Relaxed point defects in Ag2VAsO6 (P-1)

Each is one defect in a periodic cell, named by the atoms that it adds and removes. Nearby atoms may have rearranged, and its site needn't be the most stable one. Unless it was free, the lattice is the bulk crystal's, which may come from another functional.

V in place of one Ag atom (Ag19As10O60V11, charge +4), loosely relaxed in r2SCAN:
100
Lattice="3.2895 -6.6139 6.4372 9.5306 0.3044 -6.3708 9.7713 6.1699 6.3486" pbc="T T T"
O 9.936 0.755 -4.68
V 7.931 -0.058 -4.623
O 8.005 -0.973 -3.196
Ag 9.185 -2.542 -2.152
O 11.048 -3.763 -2.081
Ag 12.619 -2.15 -2.09
O 11.279 2.618 -2.042
O 6.054 0.253 -1.774
V 8.024 0.69 -1.756
O 9.879 0.242 -1.724
O 12.579 0.181 -1.696
V 14.49 0.597 -1.676
As 11.244 1.124 -1.209
O 14.438 -1.268 -0.565
O 7.945 -1.109 -0.58
O 8.014 1.876 -0.615
O 14.504 1.698 -0.461
O 11.283 -4.964 0.447
O 4.958 -1.52 0.519
O 11.283 1.332 0.467
O 4.977 1.36 0.553
O 17.975 4.987 0.568
V 12.964 -4.011 1.009
O 11.938 -2.525 1
Ag 6.258 -3.748 1.062
As 14.489 -1.231 1.112
As 8.08 -1.09 1.113
As 1.651 -0.732 1.251
O 9.716 -0.657 1.431
Ag 13.051 2.349 1.38
Ag 6.777 2.449 1.499
O 14.362 -2.889 1.708
V 4.958 -0.398 1.712
O 3.058 0.085 1.698
O 7.895 -2.595 1.848
O 13.158 -0.382 1.77
O 15.802 -0.437 1.79
O 6.934 -0.014 1.76
V 11.405 -1.014 2.009
Ag 9.929 2.407 2.037
O 14.488 3.977 2.043
O 1.419 -2.184 2.091
Ag 16.178 2.531 2.21
Ag 9.548 -3.922 2.367
Ag 16.265 -3.785 2.445
O 11.305 0.725 3.032
O 11.28 -5.029 3.184
O 4.871 -1.344 3.151
O 17.633 1.193 3.184
O 17.796 -1.406 3.314
O 5.012 1.238 3.251
O 11.397 5.288 3.276
O 4.81 -4.905 3.356
O 11.299 -1.797 3.444
Ag 6.278 -2.785 3.975
Ag 12.525 3.517 4.101
Ag 6.497 3.622 4.178
O 14.41 2.285 4.336
O 8.189 2.226 4.449
O 8.064 -3.924 4.496
O 6.81 -0.224 4.703
O 13.175 -0.222 4.697
O 15.85 -0.157 4.717
V 11.315 0.263 4.718
V 17.707 0.371 4.692
O 9.484 -0.178 4.793
O 19.589 -0.076 4.778
Ag 15.857 3.981 4.765
O 6.569 -6.114 5.013
Ag 16.186 -2.688 5.093
Ag 9.717 -2.621 5.123
As 14.487 0.774 5.072
As 20.892 0.938 5.076
Ag 9.654 3.772 5.069
As 8.101 0.73 5.235
As 8.097 -5.399 5.304
Ag 12.945 -2.768 5.286
O 11.38 1.666 5.555
O 17.7 1.586 5.788
O 11.274 5.158 5.937
O 4.175 -4.588 5.951
O 17.767 -1.388 5.958
O 11.402 -1.315 6.103
O 14.487 0.994 6.798
O 8.081 0.891 6.938
O 8.43 -2.04 7.08
O 14.551 -1.913 7.107
As 17.805 -1.171 7.638
As 11.419 -1.126 7.81
Ag 9.696 2.338 7.789
V 14.622 -0.585 8.023
O 16.458 -0.202 8.084
O 19.141 -0.201 8.061
V 8.203 -0.866 8.191
O 12.773 -0.142 8.187
Ag 12.655 2.23 8.158
O 10.078 -0.203 8.252
O 11.584 -2.623 8.568
V 14.58 0.075 10.857
O 12.714 -0.284 10.972

V in place of one Ag atom (Ag19As10O60V11, charge +3, atomic moments summing to 0.9 μB), loosely relaxed in r2SCAN:
100
Lattice="3.2895 -6.6139 6.4372 9.5306 0.3044 -6.3708 9.7713 6.1699 6.3486" pbc="T T T"
O 9.902 0.649 -4.679
V 7.952 -0.107 -4.648
O 8.007 -0.997 -3.199
O 11.076 -3.783 -2.082
Ag 9.23 -2.533 -2.143
Ag 12.63 -2.161 -2.06
O 11.259 2.618 -2.061
O 6.075 0.241 -1.787
V 8.033 0.681 -1.775
O 9.881 0.224 -1.728
O 12.566 0.189 -1.709
V 14.468 0.604 -1.675
O 3.318 0.441 -1.468
As 11.232 1.133 -1.218
O 14.414 -1.232 -0.558
O 7.963 -1.114 -0.569
O 8.015 1.861 -0.627
O 14.485 1.724 -0.477
O 11.293 -5.007 0.427
O 4.948 -1.536 0.516
O 4.971 1.34 0.535
O 11.272 1.346 0.453
O 17.933 4.91 0.558
V 12.95 -4.039 0.986
O 11.879 -2.456 1.014
Ag 6.292 -3.757 1.092
As 14.465 -1.203 1.127
As 8.092 -1.073 1.127
As 1.645 -0.773 1.248
Ag 13.046 2.343 1.413
O 9.688 -0.569 1.489
Ag 6.767 2.437 1.487
O 14.355 -2.829 1.726
V 4.938 -0.414 1.71
O 3.045 0.064 1.692
O 15.788 -0.383 1.774
O 13.144 -0.311 1.767
O 6.911 -0.021 1.754
O 7.919 -2.582 1.862
V 11.413 -1.025 1.97
Ag 9.913 2.41 2.049
O 14.488 3.986 2.047
O 1.451 -2.235 2.086
Ag 16.171 2.538 2.208
Ag 9.565 -3.928 2.36
Ag 16.289 -3.762 2.398
O 11.307 0.82 3.059
O 11.293 -5.042 3.169
O 4.864 -1.357 3.151
O 5 1.224 3.238
O 17.631 1.206 3.185
O 17.771 -1.39 3.31
O 11.377 5.284 3.296
O 4.823 -4.905 3.37
O 11.322 -1.728 3.456
Ag 6.308 -2.749 3.999
Ag 12.556 3.566 4.147
Ag 6.458 3.615 4.163
O 8.154 2.231 4.447
O 14.414 2.304 4.372
O 8.073 -3.936 4.494
O 6.794 -0.222 4.709
O 13.174 -0.193 4.717
O 15.846 -0.134 4.733
V 11.307 0.299 4.7
V 17.705 0.377 4.69
O 9.47 -0.171 4.777
O 19.585 -0.084 4.755
Ag 15.889 3.968 4.78
Ag 9.646 3.784 5.006
Ag 16.179 -2.681 5.071
Ag 9.721 -2.618 5.118
As 14.484 0.793 5.112
As 20.905 0.908 5.06
Ag 12.955 -2.722 5.236
As 8.092 0.732 5.227
As 8.109 -5.42 5.286
O 11.358 1.67 5.599
O 17.721 1.59 5.789
O 11.299 5.115 5.929
O 4.301 -4.749 5.978
O 17.756 -1.378 5.966
O 11.391 -1.322 6.098
O 14.498 1.004 6.834
O 8.079 0.898 6.931
O 8.392 -2.033 7.073
O 14.571 -1.933 7.141
As 17.806 -1.158 7.646
As 11.411 -1.13 7.8
Ag 9.707 2.323 7.771
V 14.623 -0.616 8.077
O 16.467 -0.19 8.108
O 19.157 -0.203 8.056
Ag 12.696 2.223 8.128
V 8.18 -0.852 8.182
O 10.065 -0.213 8.243
O 12.767 -0.153 8.179
O 11.562 -2.628 8.564
O 12.713 -0.329 10.949
V 14.587 0.13 10.921

As in place of one O atom (Ag20As11O59V10, charge +1), loosely relaxed in r2SCAN:
100
Lattice="3.2895 -6.6139 6.4372 9.5306 0.3044 -6.3708 9.7713 6.1699 6.3486" pbc="T T T"
O 9.747 0.198 -4.791
O 7.994 -1.162 -3.143
Ag 9.522 -2.472 -2.194
O 11.276 -3.822 -1.934
O 3.489 0.112 -1.779
O 9.922 0.131 -1.829
V 8.043 0.599 -1.754
O 11.243 2.612 -1.782
V 14.463 0.635 -1.661
O 6.18 0.11 -1.622
O 12.577 0.18 -1.585
Ag 12.827 -2.322 -1.391
As 4.803 1.018 -1.213
As 11.179 1.033 -1.15
O 8.136 1.788 -0.62
O 14.499 1.875 -0.597
O 8.136 -1.149 -0.445
O 14.491 -1.068 -0.385
O 11.008 -5.24 0.438
O 4.802 1.195 0.485
O 11.07 1.224 0.537
O 4.79 -1.735 0.61
O 17.586 4.647 0.586
O 11.291 -1.67 0.656
Ag 12.625 -3.941 1.088
As 1.617 -1.005 1.212
As 8.053 -1.01 1.249
Ag 6.461 -3.931 1.316
As 14.419 -0.848 1.32
Ag 6.738 2.268 1.29
Ag 12.808 2.554 1.27
O 6.688 -0.103 1.703
O 13.073 0.148 1.679
V 17.664 5.842 1.707
V 4.788 -0.591 1.784
V 11.233 -0.479 1.782
O 2.93 -0.098 1.79
O 15.764 0.099 1.802
O 9.361 -0.122 1.874
O 14.388 3.946 1.923
O 8.009 -2.526 1.998
Ag 16.128 2.594 2.192
Ag 9.712 -3.869 2.338
Ag 9.799 2.634 2.281
As 14.387 -3.021 2.372
O 11.343 5 3.145
O 11.244 -5.171 3.199
O 17.71 -1.269 3.215
O 4.908 1.106 3.183
O 11.243 1.291 3.232
O 17.709 1.332 3.161
O 4.826 -1.486 3.252
O 11.407 -1.315 3.284
Ag 6.384 -2.751 4.147
Ag 6.465 3.716 4.123
Ag 12.854 3.711 4.142
Ag 13.009 -2.426 4.444
O 8.15 2.27 4.361
O 14.588 2.366 4.411
O 8.126 -4.075 4.483
O 19.645 -0.075 4.459
O 6.799 -0.17 4.649
O 13.237 -0.058 4.605
V 17.778 0.442 4.629
V 11.332 0.395 4.682
O 9.49 -0.14 4.786
O 15.913 -0.054 4.755
Ag 16.253 -2.571 4.953
Ag 16.163 3.807 5.015
Ag 9.63 -2.594 5.137
As 20.943 0.8 5.093
Ag 9.671 3.742 5.084
As 8.103 0.782 5.161
As 14.546 0.863 5.179
O 4.891 -4.883 5.848
O 17.877 1.595 5.788
O 11.451 -1.439 5.938
O 17.892 -1.3 5.926
O 11.407 1.529 5.863
O 11.45 4.963 5.865
O 8.058 1.016 6.849
O 14.524 -1.893 6.947
O 14.472 1.036 6.872
O 8.018 -1.915 6.983
As 11.369 -1.196 7.632
As 17.781 -1.151 7.619
Ag 9.803 2.213 7.714
O 9.988 -0.272 7.968
O 16.416 -0.215 8.023
V 8.1 -0.704 8.095
V 14.563 -0.734 8.112
O 12.675 -0.276 8.19
O 19.088 -0.289 8.267
Ag 7.189 -3.898 8.423
O 11.308 -2.687 8.433
O 11.336 3.672 8.355
Ag 13.058 2.28 8.536
O 14.594 0.989 9.575
V 14.662 0.111 11.041
O 12.8 -0.421 11.107

As in place of one O atom (Ag20As11O59V10, charge +3), loosely relaxed in r2SCAN:
100
Lattice="3.2895 -6.6139 6.4372 9.5306 0.3044 -6.3708 9.7713 6.1699 6.3486" pbc="T T T"
V 7.965 -0.147 -4.671
O 9.825 0.357 -4.726
O 7.975 -1.06 -3.215
Ag 9.527 -2.334 -2.205
O 11.223 -3.763 -2.045
O 11.234 2.57 -1.929
O 3.467 0.128 -1.777
O 9.859 0.137 -1.775
O 6.137 0.16 -1.664
O 12.533 0.157 -1.658
V 7.989 0.653 -1.737
V 14.379 0.664 -1.747
Ag 12.762 -2.27 -1.599
As 11.156 1.039 -1.171
O 8.055 1.818 -0.587
O 8.061 -1.117 -0.464
O 14.513 -1.148 -0.548
O 14.436 1.808 -0.549
Ag 12.929 3.545 -0.545
O 11.222 -4.98 0.498
O 11.186 1.232 0.516
O 4.706 1.279 0.469
O 17.73 4.859 0.519
O 4.748 -1.699 0.564
O 11.082 -1.723 0.616
As 14.137 -1.442 1.087
As 1.596 -0.955 1.193
As 8.021 -0.923 1.229
Ag 6.493 2.455 1.288
Ag 13.036 -3.769 1.358
Ag 6.473 -3.936 1.524
O 13.055 -0.181 1.584
O 6.645 0.001 1.632
V 4.805 -0.507 1.689
V 11.163 -0.526 1.723
O 2.923 -0.056 1.746
O 9.324 0.006 1.805
Ag 13.378 2.068 1.873
O 14.629 3.978 1.907
O 7.991 -2.415 2.019
O 15.601 -0.684 1.988
Ag 9.844 2.533 2.206
Ag 15.663 -4.092 2.293
Ag 9.717 -3.791 2.254
Ag 16.522 2.901 2.458
O 17.663 1.144 3.134
O 11.282 -5.063 3.224
O 11.261 -1.367 3.247
O 4.833 -1.347 3.184
O 4.779 1.289 3.195
O 11.332 1.252 3.216
O 11.34 4.99 3.177
O 17.611 -1.389 3.292
As 15.861 -1.597 3.537
Ag 12.712 -2.807 4.118
Ag 6.317 3.521 4.146
Ag 6.354 -2.688 4.167
Ag 12.941 3.824 4.257
O 8.078 -4.051 4.413
O 14.588 2.312 4.351
O 6.731 -0.127 4.53
O 13.21 -0.139 4.598
O 15.859 -0.096 4.638
O 19.68 0.035 4.648
O 8.112 2.324 4.551
V 4.9 -6.003 4.675
O 9.425 -0.155 4.714
V 11.3 0.331 4.655
V 17.9 0.421 4.713
Ag 9.702 3.802 4.94
Ag 9.664 -2.645 5.005
As 8.046 0.742 5.103
As 8.056 -5.54 5.211
As 14.448 0.846 5.168
As 21.032 0.959 5.166
Ag 16.07 3.817 5.176
O 4.923 -4.817 5.808
O 17.725 1.65 5.753
O 11.408 5.028 5.85
O 11.385 -1.445 5.919
O 17.799 -1.24 5.939
O 11.305 1.435 5.874
O 14.578 1.01 6.834
O 8.228 -1.916 6.948
O 7.955 0.805 6.861
O 14.616 -1.902 6.977
As 11.471 -1.288 7.602
Ag 9.695 2.312 7.58
As 17.86 -1.094 7.657
V 8.298 -0.663 7.977
O 10.058 -0.396 8.122
O 12.725 -0.294 8.129
O 16.473 -0.233 8.128
O 19.15 -0.109 8.127
V 14.617 -0.749 8.154
O 11.293 3.705 8.3
O 11.376 -2.756 8.422
Ag 13.057 2.305 8.477
O 14.604 1.001 9.52
O 12.804 -0.324 11.077

As in place of one O atom (Ag20As11O59V10, charge -1), loosely relaxed in r2SCAN:
100
Lattice="3.2895 -6.6139 6.4372 9.5306 0.3044 -6.3708 9.7713 6.1699 6.3486" pbc="T T T"
O 9.808 0.145 -4.723
O 8.004 -1.236 -3.174
Ag 9.554 -2.496 -2.223
O 11.331 -3.77 -1.862
O 3.513 0.036 -1.832
O 6.191 -0.024 -1.703
O 9.904 0.029 -1.727
V 8.048 0.501 -1.71
V 14.421 0.658 -1.687
O 11.144 2.54 -1.678
O 12.565 0.107 -1.595
As 4.85 0.932 -1.308
Ag 12.88 -2.39 -1.087
As 11.186 0.974 -1.122
O 14.419 1.943 -0.664
O 8.034 1.713 -0.599
O 8.105 -1.192 -0.375
O 14.529 -1.004 -0.407
O 4.864 1.115 0.387
O 11.17 -5.163 0.54
O 17.634 4.708 0.531
O 4.865 -1.794 0.643
O 11.11 1.182 0.573
O 11.195 -1.674 0.704
As 1.661 -1.04 1.203
Ag 12.851 2.537 1.228
As 8.08 -0.979 1.32
As 14.495 -0.877 1.338
Ag 6.551 2.365 1.37
Ag 6.516 -3.942 1.503
Ag 12.819 -3.931 1.466
O 13.103 0.103 1.654
O 15.805 0.191 1.738
V 17.703 5.843 1.714
V 4.845 -0.64 1.819
V 11.263 -0.44 1.784
O 2.986 -0.14 1.753
O 6.695 -0.09 1.75
O 9.347 -0.004 1.86
O 14.417 3.952 1.902
O 8.074 -2.475 2.111
Ag 9.709 2.58 2.239
Ag 9.896 -3.756 2.297
Ag 16.145 2.621 2.252
As 14.571 -2.732 2.691
O 4.853 1.079 3.14
O 11.318 4.995 3.133
O 11.269 -5.263 3.238
O 17.714 -1.189 3.225
O 11.276 1.374 3.243
O 17.754 1.404 3.218
O 4.887 -1.531 3.266
O 11.298 -1.225 3.314
Ag 6.171 3.534 4.044
Ag 12.787 3.642 4.047
O 8.182 -4.155 4.398
Ag 12.51 -2.822 4.404
O 8.064 2.355 4.358
O 14.56 2.411 4.449
Ag 6.472 -2.669 4.52
O 13.22 -0.012 4.643
O 19.68 -0.002 4.584
O 6.787 -0.091 4.666
O 9.461 -0.049 4.743
V 11.349 0.438 4.674
V 17.807 0.485 4.67
O 15.926 0.042 4.758
Ag 16.087 -2.448 4.875
Ag 9.631 3.805 4.997
Ag 9.567 -2.533 5.084
Ag 16.217 3.69 5.142
As 8.092 0.863 5.159
As 14.529 0.897 5.205
As 20.996 0.864 5.192
O 5.009 -4.903 5.816
O 17.854 -1.292 5.908
O 11.381 1.555 5.881
O 17.88 1.622 5.856
O 11.454 4.946 5.856
O 11.365 -1.356 5.95
O 8.097 1.106 6.847
O 14.581 -1.874 6.937
O 14.504 1.054 6.902
O 8.1 -1.822 6.969
As 11.34 -1.151 7.642
As 17.802 -1.144 7.599
Ag 6.712 -4.114 7.741
Ag 9.833 2.272 7.672
O 16.444 -0.218 8.048
V 14.569 -0.723 8.099
V 8.111 -0.631 8.109
O 10.01 -0.185 8.058
O 12.691 -0.276 8.173
O 19.124 -0.279 8.217
O 11.413 3.635 8.342
O 11.276 -2.663 8.399
Ag 13.162 2.338 8.668
O 14.654 0.984 9.559
V 14.703 0.09 11.022
O 12.826 -0.365 11.123

As in place of one O atom (Ag20As11O59V10, charge +2, atomic moments summing to 0.9 μB), loosely relaxed in r2SCAN:
100
Lattice="3.2895 -6.6139 6.4372 9.5306 0.3044 -6.3708 9.7713 6.1699 6.3486" pbc="T T T"
V 7.946 -0.142 -4.67
O 9.818 0.359 -4.722
O 7.966 -1.066 -3.22
Ag 9.505 -2.367 -2.234
O 11.225 -3.759 -2.025
O 11.234 2.535 -1.967
O 3.469 0.129 -1.779
O 9.865 0.104 -1.79
O 6.143 0.148 -1.654
O 12.551 0.134 -1.654
V 7.998 0.635 -1.734
V 14.408 0.664 -1.746
Ag 12.786 -2.274 -1.61
As 11.163 1.011 -1.192
O 8.081 1.788 -0.575
O 14.428 1.819 -0.559
O 8.06 -1.137 -0.466
O 14.546 -1.142 -0.531
Ag 12.911 3.513 -0.506
O 11.213 -4.972 0.515
O 11.17 1.233 0.49
O 4.699 1.265 0.47
O 17.712 4.883 0.508
O 4.747 -1.714 0.567
O 11.085 -1.7 0.589
As 14.132 -1.44 1.096
As 1.584 -0.96 1.202
As 8.016 -0.931 1.226
Ag 6.485 2.476 1.264
Ag 13.025 -3.764 1.392
Ag 6.467 -3.955 1.553
O 13.054 -0.166 1.563
O 6.639 -0.005 1.62
V 4.807 -0.523 1.695
V 11.158 -0.516 1.715
O 2.921 -0.079 1.762
O 9.314 0.002 1.8
Ag 13.41 2.059 1.912
O 7.985 -2.419 2.022
O 15.58 -0.699 2.027
O 14.618 3.993 1.962
Ag 9.812 2.553 2.162
Ag 15.678 -4.096 2.263
Ag 9.722 -3.779 2.28
Ag 16.554 2.895 2.382
O 11.285 -5.067 3.236
O 4.856 -1.363 3.19
O 11.267 -1.377 3.222
O 17.636 1.134 3.171
O 11.322 1.232 3.16
O 4.773 1.266 3.185
O 11.331 4.999 3.195
O 17.588 -1.43 3.349
As 15.853 -1.63 3.587
Ag 6.375 3.555 4.065
Ag 12.719 -2.791 4.176
Ag 6.416 -2.649 4.219
Ag 12.921 3.805 4.279
O 8.108 -4.06 4.415
O 8.141 2.347 4.438
O 14.592 2.3 4.356
O 13.229 -0.15 4.537
O 6.756 -0.077 4.529
V 11.309 0.346 4.634
V 4.901 -5.995 4.684
O 9.448 -0.087 4.735
O 15.854 -0.121 4.676
O 19.682 0.029 4.667
V 17.89 0.4 4.719
Ag 9.685 -2.613 5.02
Ag 9.704 3.802 4.959
As 8.063 0.813 5.127
As 8.063 -5.548 5.212
As 14.442 0.829 5.167
As 21.024 0.959 5.182
Ag 16.088 3.785 5.152
O 4.936 -4.818 5.831
O 11.442 1.497 5.8
O 17.704 1.615 5.782
O 11.413 -1.386 5.904
O 11.41 5.027 5.859
O 17.797 -1.266 5.969
O 7.946 0.934 6.839
O 14.554 1.002 6.833
O 8.19 -1.942 6.892
O 14.607 -1.923 6.994
As 11.389 -1.201 7.603
Ag 9.821 2.161 7.613
As 17.84 -1.094 7.677
V 8.15 -0.705 7.958
O 10.048 -0.265 8.062
O 12.727 -0.294 8.135
O 16.449 -0.231 8.135
O 19.134 -0.105 8.146
V 14.581 -0.757 8.16
O 11.275 3.701 8.31
O 11.349 -2.708 8.37
Ag 13.014 2.263 8.455
O 14.605 1.019 9.539
O 12.808 -0.31 11.1

As in place of one Ag atom (Ag19As11O60V10, charge +2), loosely relaxed in r2SCAN:
100
Lattice="3.2895 -6.6139 6.4372 9.5306 0.3044 -6.3708 9.7713 6.1699 6.3486" pbc="T T T"
O 9.843 0.223 -4.726
O 7.924 -1.24 -3.142
Ag 9.44 -2.508 -2.078
O 11.237 -3.849 -2.023
O 11.252 2.565 -1.978
O 9.888 0.148 -1.763
O 12.568 0.14 -1.687
O 6.111 0.154 -1.699
V 8.028 0.591 -1.721
V 14.445 0.618 -1.698
O 3.394 0.297 -1.568
Ag 12.686 -2.263 -1.387
As 11.219 1.059 -1.211
O 8.027 1.83 -0.664
O 14.461 1.801 -0.565
O 8.049 -1.101 -0.479
O 14.484 -1.129 -0.473
O 11.361 -5.138 0.431
O 11.22 1.224 0.482
O 4.854 1.298 0.521
O 4.839 -1.655 0.56
O 11.259 -1.746 0.62
O 17.725 4.707 0.577
As 13.029 -4.574 1.146
Ag 6.491 -3.847 1.234
As 1.73 -1.051 1.196
As 8.095 -0.951 1.227
As 14.518 -0.971 1.229
Ag 12.986 2.408 1.335
Ag 6.605 2.454 1.422
V 11.292 -0.555 1.745
V 4.878 -0.511 1.74
O 13.147 -0.062 1.697
O 2.971 -0.039 1.708
O 6.742 -0.038 1.709
O 9.417 -0.044 1.759
O 15.817 0.002 1.753
V 17.599 5.82 1.775
O 8.068 -2.48 1.947
O 14.532 -2.476 1.967
O 14.416 3.978 2.018
Ag 9.79 2.507 2.223
Ag 16.098 2.505 2.188
Ag 9.796 -3.777 2.426
Ag 16.312 -3.68 2.371
O 11.267 -5.254 3.141
O 4.862 -1.428 3.187
O 11.299 -1.388 3.248
O 4.884 1.177 3.177
O 11.315 1.227 3.191
O 17.717 1.311 3.208
O 17.724 -1.292 3.259
O 11.381 5.224 3.252
O 4.843 -4.968 3.428
Ag 6.434 -2.656 4.124
Ag 12.91 -2.618 4.093
Ag 12.586 3.506 4.052
Ag 6.364 3.635 4.112
O 8.089 2.273 4.376
O 14.483 2.363 4.429
O 8.139 -4.005 4.463
O 6.785 -0.164 4.644
O 9.466 -0.124 4.726
O 13.205 -0.118 4.657
O 15.87 -0.06 4.725
O 19.612 -0.11 4.721
V 11.319 0.363 4.679
V 17.722 0.42 4.668
As 20.98 0.799 5.032
Ag 9.645 3.689 5.036
Ag 16.027 3.865 4.973
Ag 9.723 -2.608 5.143
Ag 16.093 -2.615 5.072
As 8.092 0.779 5.169
As 14.499 0.842 5.151
As 8.118 -5.484 5.273
O 11.36 1.55 5.814
O 17.79 1.581 5.826
O 17.751 -1.365 5.942
O 11.4 4.881 5.876
O 11.418 -1.364 5.966
O 4.5 -5.054 6.094
O 8.1 0.984 6.863
O 14.526 1.017 6.873
O 8.185 -1.941 7.011
O 14.571 -1.941 7.079
As 17.749 -1.169 7.625
As 11.392 -1.167 7.652
Ag 9.816 2.212 7.743
V 8.155 -0.749 8.128
V 14.573 -0.656 8.054
O 19.112 -0.261 8.112
O 10.048 -0.245 8.126
O 16.433 -0.181 8.086
O 12.737 -0.227 8.154
O 11.423 -2.657 8.446
O 11.339 3.702 8.431
Ag 13.115 2.346 8.536
O 12.759 -0.478 10.96
V 14.65 0.034 10.955

As in place of one Ag atom (Ag19As11O60V10, charge +1, atomic moments summing to 0.9 μB), loosely relaxed in r2SCAN:
100
Lattice="3.2895 -6.6139 6.4372 9.5306 0.3044 -6.3708 9.7713 6.1699 6.3486" pbc="T T T"
O 9.854 0.24 -4.711
O 7.946 -1.209 -3.149
Ag 9.437 -2.494 -2.109
O 11.206 -3.83 -1.962
O 11.268 2.541 -1.999
O 9.895 0.13 -1.764
O 12.575 0.117 -1.673
O 6.159 0.169 -1.664
V 8.032 0.61 -1.712
V 14.445 0.614 -1.695
O 3.465 0.186 -1.649
Ag 12.725 -2.304 -1.355
As 11.222 1.043 -1.217
As 4.8 1.082 -1.167
O 8.077 1.838 -0.641
O 14.458 1.791 -0.556
O 8.067 -1.112 -0.464
O 14.495 -1.138 -0.453
O 11.337 -5.149 0.467
O 11.214 1.224 0.475
O 4.853 1.268 0.529
O 4.866 -1.67 0.58
O 11.269 -1.738 0.62
O 17.74 4.715 0.581
As 13.058 -4.538 1.163
As 1.721 -1.045 1.193
As 8.099 -0.957 1.237
As 14.515 -0.955 1.245
Ag 6.47 -3.851 1.297
Ag 12.943 2.441 1.332
Ag 6.583 2.465 1.381
V 4.89 -0.515 1.748
O 2.982 -0.066 1.725
O 6.752 -0.036 1.722
O 13.143 -0.045 1.7
V 11.293 -0.552 1.75
O 9.422 -0.048 1.768
O 15.81 0.025 1.759
V 17.619 5.848 1.761
O 8.067 -2.479 1.972
O 14.519 -2.449 2.011
O 14.426 3.969 1.984
Ag 9.788 2.512 2.202
Ag 16.104 2.52 2.202
Ag 16.296 -3.707 2.305
Ag 9.777 -3.797 2.424
O 11.279 -5.221 3.165
O 4.88 -1.421 3.205
O 11.307 -1.39 3.248
O 17.708 -1.297 3.249
O 4.879 1.178 3.19
O 11.309 1.226 3.185
O 17.709 1.313 3.198
O 11.37 5.152 3.188
Ag 6.422 -2.693 4.144
Ag 12.928 -2.607 4.137
Ag 6.367 3.647 4.11
Ag 12.651 3.564 4.072
O 8.088 2.273 4.367
O 14.499 2.36 4.412
O 8.138 -4.025 4.496
O 6.783 -0.166 4.648
O 9.461 -0.125 4.716
O 13.201 -0.105 4.659
O 15.862 -0.06 4.72
O 19.584 -0.09 4.707
V 11.317 0.365 4.673
V 17.708 0.428 4.665
Ag 9.652 3.703 4.994
Ag 16.04 3.875 4.968
Ag 9.715 -2.625 5.147
Ag 16.093 -2.613 5.051
As 20.956 0.804 5.07
As 8.091 0.78 5.163
As 14.499 0.851 5.166
O 11.344 1.554 5.806
O 17.766 1.594 5.819
O 17.763 -1.362 5.926
O 11.394 4.891 5.875
O 11.4 -1.366 5.952
O 4.555 -5.006 6.16
O 8.097 0.991 6.855
O 14.515 1.039 6.871
O 8.143 -1.933 6.998
O 14.565 -1.915 7.018
As 11.389 -1.166 7.642
As 17.751 -1.165 7.613
Ag 9.812 2.213 7.736
V 8.146 -0.747 8.124
V 14.574 -0.674 8.063
O 10.03 -0.257 8.108
O 19.117 -0.267 8.115
O 12.714 -0.221 8.136
O 16.443 -0.176 8.055
O 11.403 -2.666 8.425
O 11.331 3.7 8.418
Ag 13.1 2.36 8.603
O 14.621 1.139 9.675
V 14.615 0.029 10.938
O 12.719 -0.468 10.98

As in place of one V atom (Ag20As11O60V9, charge -2), loosely relaxed in r2SCAN:
100
Lattice="3.2895 -6.6139 6.4372 9.5306 0.3044 -6.3708 9.7713 6.1699 6.3486" pbc="T T T"
O 9.779 0.177 -4.739
O 11.287 -3.814 -1.991
Ag 9.659 -2.253 -2.027
O 11.304 2.609 -2.008
O 10.077 0.134 -1.832
O 5.97 0.048 -1.691
O 3.331 0.083 -1.699
As 8.025 0.621 -1.673
O 12.72 0.199 -1.603
Ag 12.839 -2.388 -1.23
As 4.678 0.977 -1.172
As 11.313 1.094 -1.249
O 8.07 2.125 -0.81
O 14.635 1.841 -0.589
O 14.574 -1.11 -0.437
O 8.243 -1.829 -0.161
O 17.595 4.921 0.267
O 11.123 -5.053 0.503
O 4.742 1.164 0.536
O 11.222 1.283 0.455
O 4.689 -1.758 0.603
O 11.323 -1.666 0.605
As 1.624 -1.019 1.228
Ag 6.697 2.315 1.187
Ag 12.917 2.514 1.244
As 14.504 -0.912 1.253
As 8.125 -1.15 1.364
Ag 6.648 -3.993 1.511
O 6.73 -0.173 1.531
O 13.162 0.054 1.648
Ag 12.831 -3.948 1.676
V 4.828 -0.553 1.705
V 11.289 -0.459 1.715
O 9.395 -0.067 1.722
V 17.68 5.826 1.659
O 2.925 -0.087 1.795
O 15.818 0.018 1.795
O 14.422 3.921 1.928
O 14.446 -2.412 2.022
Ag 9.757 2.573 2.136
Ag 16.149 -3.826 2.263
Ag 16.222 2.672 2.334
Ag 9.742 -3.881 2.467
O 8.072 -2.439 2.473
O 17.742 4.637 2.851
O 11.25 -5.341 3.101
O 4.898 -1.371 3.214
O 11.372 -1.274 3.21
O 17.725 -1.314 3.224
O 4.946 1.238 3.15
O 11.294 1.311 3.151
O 17.707 1.3 3.189
O 11.274 4.995 3.154
Ag 6.393 3.626 4.037
Ag 6.248 -2.784 4.217
Ag 12.82 3.714 4.151
Ag 12.485 -2.909 4.319
O 8.142 2.28 4.324
O 14.585 2.383 4.415
O 7.96 -4.091 4.599
O 6.856 -0.168 4.563
O 13.22 -0.012 4.628
O 19.621 -0.013 4.589
V 5.007 0.37 4.632
V 11.366 0.436 4.633
O 9.507 -0.111 4.684
O 15.874 -0.08 4.701
V 17.768 0.397 4.655
Ag 16.067 -2.536 5.049
Ag 9.598 -2.585 5.073
As 8.135 0.789 5.127
Ag 9.655 3.736 5.061
As 14.552 0.874 5.185
As 20.942 0.88 5.186
Ag 16.108 3.841 5.164
O 11.332 1.615 5.775
O 4.768 -4.869 5.874
O 17.796 -1.362 5.909
O 11.405 -1.292 5.943
O 17.742 1.501 5.86
O 11.391 4.947 5.883
O 8.087 0.997 6.816
O 14.556 1.065 6.878
O 8.15 -1.902 6.966
O 14.486 -1.85 6.961
As 17.784 -1.181 7.606
As 11.373 -1.127 7.628
Ag 9.741 2.254 7.81
V 8.146 -0.736 8.116
V 14.546 -0.71 8.138
O 16.425 -0.264 8.08
O 10.007 -0.214 8.076
O 19.082 -0.282 8.178
O 12.683 -0.196 8.179
O 11.333 -2.633 8.397
O 11.378 3.648 8.352
Ag 13.127 2.343 8.624
O 14.602 1.003 9.583
O 12.74 -0.396 11.083
V 14.569 0.128 11.072
